Relaxed structures: Pd(001) on TiO2(001) (anatase structure)

The metal film is strained to fit the substrate, and the learned potential PET-MAD placed it. DFT then relaxed the substrate's upper half and the film's two nearest planes, with the rest of the film rigid.

The substrate's slab alone (40 O and 20 Ti atoms), relaxed in r2SCAN+rVV10:
60
Lattice="3.7757 7.5513 0 -7.5513 3.7757 0 0 0 26.8172" pbc="T T F"
O 0.001 1.686 5.5
O -3.775 5.462 5.5
O 0.001 5.462 5.5
O -3.775 9.238 5.5
O 0.001 9.238 5.5
Ti 0.001 0.037 6.056
Ti -3.775 3.813 6.056
Ti 0.001 3.813 6.056
Ti -3.775 7.588 6.056
Ti 0.001 7.588 6.056
O -5.663 3.582 6.418
O -1.887 3.582 6.418
O -5.663 7.357 6.418
O -1.887 7.357 6.418
O 1.888 7.357 6.418
O 0 0.092 7.98
O -3.775 3.867 7.98
O 0 3.867 7.98
O -3.775 7.643 7.98
O 0 7.643 7.98
Ti -5.662 3.743 8.373
Ti -1.887 3.743 8.373
Ti -5.662 7.518 8.373
Ti -1.887 7.518 8.373
Ti 1.889 7.518 8.373
O -1.888 1.888 8.784
O -5.663 5.663 8.784
O -1.888 5.664 8.784
O 1.888 5.663 8.784
O -1.888 9.439 8.784
O -5.663 3.776 10.367
O -1.888 3.776 10.367
O 1.888 3.776 10.367
O -1.888 7.551 10.367
O 1.888 7.551 10.367
Ti -1.888 1.854 10.777
Ti -5.663 5.63 10.777
Ti -1.888 5.63 10.777
Ti 1.888 5.63 10.777
Ti -1.888 9.406 10.777
O -3.776 1.979 11.169
O 0 1.979 11.169
O -3.776 5.755 11.169
O 0 5.755 11.169
O -3.776 9.531 11.169
O -1.887 1.693 12.731
O -5.663 5.468 12.731
O -1.887 5.468 12.731
O 1.888 5.468 12.731
O -1.888 9.244 12.731
Ti -3.775 1.923 13.093
Ti 0 1.923 13.093
Ti -3.775 5.699 13.093
Ti 0 5.699 13.093
Ti -3.775 9.474 13.093
O -3.775 3.572 13.649
O 0.001 3.572 13.649
O -3.775 7.348 13.649
O 0.001 7.348 13.649
O -3.775 11.124 13.649

The strained film alone (36 Pd atoms), relaxed in r2SCAN+rVV10:
36
Lattice="3.7757 7.5513 0 -7.5513 3.7757 0 0 0 26.8172" pbc="T T F"
Pd -1.333 1.67 16.061
Pd -3.85 2.929 16.061
Pd -6.367 4.187 16.061
Pd -0.074 4.187 16.061
Pd -2.591 5.446 16.061
Pd -5.109 6.704 16.061
Pd 1.184 6.704 16.061
Pd -1.333 7.963 16.061
Pd -3.85 9.221 16.061
Pd 0.556 2.3 17.907
Pd -1.961 3.558 17.907
Pd -4.478 4.817 17.907
Pd 1.814 4.817 17.907
Pd -0.703 6.075 17.907
Pd -3.22 7.334 17.907
Pd 3.073 7.334 17.907
Pd 0.556 8.593 17.907
Pd -1.961 9.851 17.907
Pd -1.33 1.672 19.755
Pd -3.848 2.93 19.755
Pd -6.365 4.189 19.755
Pd -0.072 4.189 19.755
Pd -2.589 5.447 19.755
Pd -5.106 6.706 19.755
Pd 1.187 6.706 19.755
Pd -1.33 7.965 19.755
Pd -3.848 9.223 19.755
Pd 0.557 2.301 21.701
Pd -1.96 3.56 21.701
Pd -4.477 4.818 21.701
Pd 1.816 4.818 21.701
Pd -0.701 6.077 21.701
Pd -3.218 7.335 21.701
Pd 3.075 7.335 21.701
Pd 0.557 8.594 21.701
Pd -1.96 9.852 21.701
